Relaxed surfaces of CsHfAgTe3 (Cmcm)

Miller indices refer to the conventional cell with roughly a = 4.2 Å, b = 16.4 Å, c = 11.2 Å. A slab's termination, or an adsorbate's site, needn't be the most stable one. Unless it was free, the lattice is the bulk crystal's, which may come from another functional.

A (130) slab (8 Ag, 8 Cs, 8 Hf and 24 Te atoms), relaxed in r2SCAN+rVV10 with the first 14 atoms held:
48
Lattice="10.4852 0 0 0 11.179 0 0 0 29.8267" pbc="T T F"
Ag 6.091 2.795 12.79
Ag 7.263 8.384 13.675
Cs 0.769 8.384 14.05
Te 4.571 8.384 14.281
Te 8.274 5.974 14.439
Te 8.274 10.794 14.439
Hf 5.408 0 14.913
Hf 5.408 5.59 14.913
Te 2.541 0.385 15.388
Te 2.541 5.205 15.388
Te 6.245 2.795 15.546
Cs 10.047 2.795 15.777
Ag 3.553 2.795 16.152
Ag 4.724 8.384 17.037
Te 1 3.195 7.982
Te 7.269 5.244 8.762
Te 7.813 1.011 8.859
Cs 4.562 2.685 8.941
Ag 0.157 0.912 9.151
Hf 9.201 3.491 9.45
Cs 3.316 8.191 10.405
Ag 9.726 8.323 10.687
Te 7.048 8.538 10.824
Te 0.129 5.802 11.005
Te 0.497 10.614 11.338
Hf 8.107 0.042 11.519
Hf 7.813 5.907 11.573
Te 5.147 0.37 12.034
Te 5.029 5.195 12.049
Te 8.856 2.813 12.173
Cs 2.144 2.759 12.34
Cs 8.672 8.348 17.487
Te 1.96 8.402 17.654
Te 5.668 5.959 17.793
Te 5.786 10.784 17.778
Hf 3.002 0.318 18.254
Hf 2.708 5.632 18.307
Te 10.318 5.025 18.489
Te 0.201 0.212 18.821
Te 3.768 2.948 19.002
Ag 1.09 2.733 19.139
Cs 7.5 2.602 19.421
Hf 1.614 9.08 20.376
Ag 0.173 6.502 20.676
Cs 6.254 8.274 20.886
Te 3.002 6.601 20.968
Te 3.546 10.833 21.065
Te 9.816 8.784 21.845

A (130) slab (8 Ag, 8 Cs, 8 Hf and 24 Te atoms), relaxed in r2SCAN+rVV10 with the first 20 atoms held:
48
Lattice="10.4852 0 0 0 11.179 0 0 0 28.9416" pbc="T T F"
Te 2.032 8.384 12.158
Te 5.736 5.974 12.315
Te 5.736 10.794 12.315
Hf 2.869 0 12.79
Hf 2.869 5.59 12.79
Te 0.003 0.385 13.265
Te 0.003 5.205 13.265
Te 3.706 2.795 13.422
Cs 7.508 2.795 13.654
Ag 1.014 2.795 14.028
Ag 2.186 8.384 14.913
Cs 6.177 8.384 15.288
Te 9.978 8.384 15.519
Te 3.197 5.974 15.677
Te 3.197 10.794 15.677
Hf 0.33 0 16.152
Hf 0.33 5.59 16.152
Te 7.949 0.385 16.626
Te 7.949 5.205 16.626
Te 1.168 2.795 16.784
Cs 0.65 8.384 8.406
Te 4.425 8.384 8.638
Ag 7.109 8.384 8.721
Te 8.12 5.93 8.862
Te 8.12 10.839 8.862
Te 6.025 2.795 9.273
Hf 5.461 5.646 9.592
Hf 5.461 11.123 9.592
Te 2.559 0.373 9.921
Te 2.559 5.216 9.921
Cs 10.008 2.795 10.021
Ag 3.618 2.795 10.675
Ag 4.725 8.384 11.384
Cs 8.775 8.384 11.924
Cs 4.91 2.795 17.017
Ag 8.96 2.795 17.558
Ag 10.067 8.384 18.267
Cs 3.677 8.384 18.921
Te 0.641 5.963 19.021
Te 0.641 10.806 19.021
Hf 8.223 0.056 19.349
Hf 8.223 5.533 19.349
Te 7.66 8.384 19.669
Te 5.565 0.34 20.08
Te 5.565 5.249 20.08
Ag 6.576 2.795 20.221
Te 9.26 2.795 20.303
Cs 2.549 2.795 20.535

A (010) slab (4 Ag, 4 Cs, 4 Hf and 12 Te atoms), relaxed in r2SCAN+rVV10 with the first 10 atoms held:
24
Lattice="4.2126 0 0 0 11.179 0 0 0 33.0371" pbc="T T F"
Ag 2.106 2.795 13.069
Te 0 8.384 13.384
Te 2.106 0.385 14.336
Te 2.106 5.205 14.336
Cs 0 2.795 16.48
Cs 2.106 8.384 16.557
Te 0 5.974 18.701
Te 0 10.794 18.701
Te 2.106 2.795 19.653
Ag 0 8.384 19.968
Cs 0 8.384 8.527
Te 2.106 5.951 10.337
Te 2.106 10.817 10.337
Te 0 2.795 11.263
Ag 2.106 8.384 11.613
Hf 0 0.052 12.349
Hf 0 5.538 12.349
Hf 2.106 5.641 20.689
Hf 2.106 11.127 20.689
Ag 0 2.795 21.424
Te 2.106 8.384 21.774
Te 0 0.362 22.7
Te 0 5.228 22.7
Cs 2.106 2.795 24.511

A (001) slab (4 Ag, 4 Cs, 4 Hf and 12 Te atoms), relaxed in r2SCAN+rVV10 with the first 6 atoms held:
24
Lattice="4.2126 0 0 0 16.7345 0 0 0 27.559" pbc="T T F"
Te 0 1.049 13.78
Cs 2.106 4.222 13.78
Ag 0 7.633 13.78
Te 2.106 9.416 13.78
Cs 0 12.59 13.78
Ag 2.106 16 13.78
Te 2.106 7.208 7.843
Ag 0 8.812 8.267
Cs 0 4.113 8.436
Te 2.106 1.558 10.119
Hf 2.106 8.254 10.478
Te 0 10.263 10.504
Te 2.106 14.681 11.311
Hf 0 16.705 11.301
Te 0 6.374 11.351
Te 0 6.314 16.248
Te 2.106 14.741 16.208
Hf 2.106 8.338 16.258
Te 2.106 1.896 17.055
Hf 0 16.621 17.081
Te 0 9.925 17.44
Cs 2.106 12.481 19.123
Ag 2.106 0.445 19.292
Te 0 15.575 19.716

A (152) slab (10 Ag, 10 Cs, 10 Hf and 30 Te atoms), relaxed in r2SCAN+rVV10 with the first 18 atoms held:
60
Lattice="13.4507 0 0 6.5966 12.3466 0 0 0 27.112" pbc="T T F"
Te 2.903 4.603 11.626
Ag 5.662 4.566 11.704
Cs 14.428 10.693 11.804
Cs 9.433 3.989 12.935
Ag 18.199 10.115 13.035
Te 7.507 10.079 13.113
Te 10.814 0.372 13.16
Te 14.112 7.242 13.487
Hf 13.708 0.611 13.556
Te 6.45 6.327 13.625
Hf 17.007 6.785 13.556
Te 3.152 0.851 13.952
Te 13.056 3.491 13.999
Ag 2.364 3.454 14.077
Cs 11.13 9.58 14.177
Cs 6.134 2.877 15.308
Ag 14.901 9.003 15.408
Te 17.659 8.967 15.486
Te 7.671 0.894 7.45
Te 11.23 7.45 7.585
Cs 16.661 6.03 7.957
Te 3.42 2.394 8.401
Te 7.16 9.375 8.762
Ag 5.455 0.67 8.924
Ag 9.436 5.753 8.946
Cs 17.721 11.978 9.103
Te 6.601 5.569 9.155
Hf 7.549 2.908 9.272
Hf 9.815 8.869 9.341
Te 10.218 3.154 9.515
Cs 12.93 5.347 10.42
Te 10.932 11.088 10.562
Ag 8.132 11.234 10.591
Te 14.01 1.417 10.823
Hf 3.415 1.793 11.045
Te 17.387 8.34 11.078
Hf 6.783 8.007 11.327
Te 9.616 7.266 11.53
Te 6.435 1.912 11.683
Te 14.127 11.657 15.429
Te 10.946 6.304 15.582
Hf 13.78 5.562 15.785
Te 3.176 5.229 16.034
Hf 17.148 11.776 16.067
Te 6.552 12.152 16.289
Ag 12.43 2.336 16.521
Te 9.631 2.482 16.55
Cs 7.633 8.222 16.692
Te 10.344 10.416 17.597
Hf 10.748 4.701 17.771
Hf 13.013 10.662 17.84
Cs 2.842 1.592 18.009
Te 13.962 8 17.957
Ag 8.511 0.553 18.188
Ag 11.127 7.817 18.166
Te 13.402 4.194 18.35
Te 17.143 11.175 18.711
Cs 17.352 7.54 19.155
Te 9.332 6.119 19.527
Te 6.295 0.329 19.662
